Relaxed structures from a DFT study of Au on Pd's site in free-standing monolayer PdS2 (pentagonal)

They can include metastable forms and reference structures, such as a clean host or a free molecule. Learned potentials proposed many of the starting structures, and made any amorphous part.

A slab (AuPd23S48, net moment 1 μB), relaxed in rev-vdW-DF2:
72
Lattice="16.3053 11.1023 0 -16.3053 11.1023 0 0 0 17" pbc="T T F"
S -13.633 9.474 7.744
S -8.16 9.556 7.749
S -11.924 12.374 7.665
S -6.568 6.775 7.823
S -1.153 6.787 7.849
S -2.737 9.561 7.806
S -6.555 12.349 7.76
S -1.138 12.342 7.807
S -8.162 15.136 7.793
S -2.738 15.122 7.813
S 2.701 15.096 7.838
S -1.147 17.898 7.85
S 4.295 17.857 7.814
S -2.737 3.997 7.927
S 2.681 4.035 7.867
S 4.299 6.797 7.854
S 9.73 6.801 7.855
S 2.705 9.569 7.852
S 8.131 9.569 7.889
S 13.549 9.567 7.922
S 4.302 12.335 7.87
S 9.73 12.337 7.915
S 8.136 15.103 7.871
S -1.153 1.233 8.006
Pd 4.868 3.405 8.443
Pd -11.453 8.932 8.392
Pd -6.015 8.946 8.445
Pd -8.712 11.72 8.395
Pd -8.728 6.17 8.481
Pd -3.305 6.175 8.52
Pd 2.142 6.197 8.511
Pd 7.575 6.176 8.501
Pd 4.857 8.949 8.527
Pd -0.585 8.954 8.483
Au -14.169 11.724 8.5
Pd -3.296 11.724 8.452
Pd 2.136 11.724 8.501
Pd -6.011 14.502 8.452
Pd -0.585 14.499 8.477
Pd 4.857 14.494 8.519
Pd -3.303 17.272 8.503
Pd 2.13 17.251 8.49
Pd -0.581 3.414 8.606
Pd 10.283 8.947 8.553
Pd 7.568 11.724 8.552
Pd 12.984 11.728 8.607
Pd 10.287 14.502 8.557
Pd -0.596 20.043 8.559
S -10.881 11.112 8.993
S -9.297 8.348 9.072
S -3.864 8.345 9.131
S -5.458 11.111 9.088
S -0.029 11.112 9.133
S -9.278 13.88 9.081
S -3.859 13.879 9.116
S -0.026 16.652 9.149
S 1.591 19.414 9.133
S -5.465 5.571 9.178
S -0.023 5.59 9.185
S 5.418 5.55 9.153
S 7.009 8.326 9.192
S 1.571 8.352 9.163
S 5.409 11.106 9.196
S 10.828 11.1 9.244
S 1.568 13.879 9.15
S 7.009 13.887 9.196
S -5.458 16.648 9.15
S 5.424 16.662 9.15
S -3.871 19.415 9.211
S -3.873 2.79 9.252
S 1.599 2.872 9.254
S 16.196 11.074 9.335

A slab (AuPd23S48, charge -1), relaxed in rev-vdW-DF2:
72
Lattice="16.3053 11.1023 0 -16.3053 11.1023 0 0 0 17" pbc="T T F"
S -11.69 12.44 7.147
S -8.119 9.554 7.584
S -6.485 12.364 7.629
S -8.115 15.156 7.679
S 2.665 3.99 7.761
S -6.551 6.762 7.787
S 4.309 6.787 7.775
S -2.713 9.545 7.799
S -13.718 9.554 7.782
S 2.698 9.567 7.818
S -1.116 12.35 7.81
S -2.715 15.145 7.84
S 4.235 17.902 7.78
S -1.14 6.743 7.905
S 9.751 6.812 7.85
S 8.131 9.578 7.898
S 4.295 12.352 7.854
S 2.683 15.129 7.851
S 8.147 15.103 7.866
S 9.731 12.333 7.996
S -1.148 17.937 7.952
S -2.709 3.952 8.1
S 13.54 9.574 8.104
Pd 4.903 3.397 8.203
Pd -11.48 8.989 8.239
Pd -8.653 11.725 8.192
S -1.152 1.136 8.38
Pd -8.734 6.189 8.402
Pd 2.167 6.162 8.447
Pd 7.587 6.173 8.433
Pd -6.001 8.943 8.367
Pd -3.274 11.717 8.425
Pd -5.984 14.506 8.391
Pd -0.569 8.93 8.487
Pd 4.85 8.941 8.478
Au -14.174 11.723 8.514
Pd 2.139 11.724 8.487
Pd -0.572 14.507 8.508
Pd 4.847 14.519 8.491
Pd 2.111 17.287 8.542
Pd -3.293 6.157 8.581
Pd 10.262 8.943 8.613
S -10.876 11.211 8.621
Pd 7.552 11.731 8.563
Pd 10.279 14.506 8.621
Pd -3.31 17.276 8.571
Pd -0.548 3.358 8.76
Pd 12.931 11.725 8.81
Pd -0.626 20.05 8.8
S -9.317 8.393 8.891
S -9.263 13.874 8.902
S 5.424 5.513 9.049
S -5.451 11.114 8.996
S -3.868 8.346 9.116
S 1.594 8.322 9.128
S -0.015 11.096 9.122
S -3.851 13.869 9.099
S 5.418 16.704 9.077
S 1.691 2.799 9.229
S -5.477 5.586 9.197
S 0.041 5.55 9.208
S 6.99 8.306 9.156
S 5.392 11.101 9.171
S 1.581 13.88 9.16
S 6.99 13.904 9.182
S -5.473 16.635 9.156
S -0.029 16.658 9.216
S 1.612 19.454 9.241
S -3.914 19.395 9.328
S -3.91 2.796 9.409
S 10.761 11.087 9.37
S 15.97 11.009 9.853
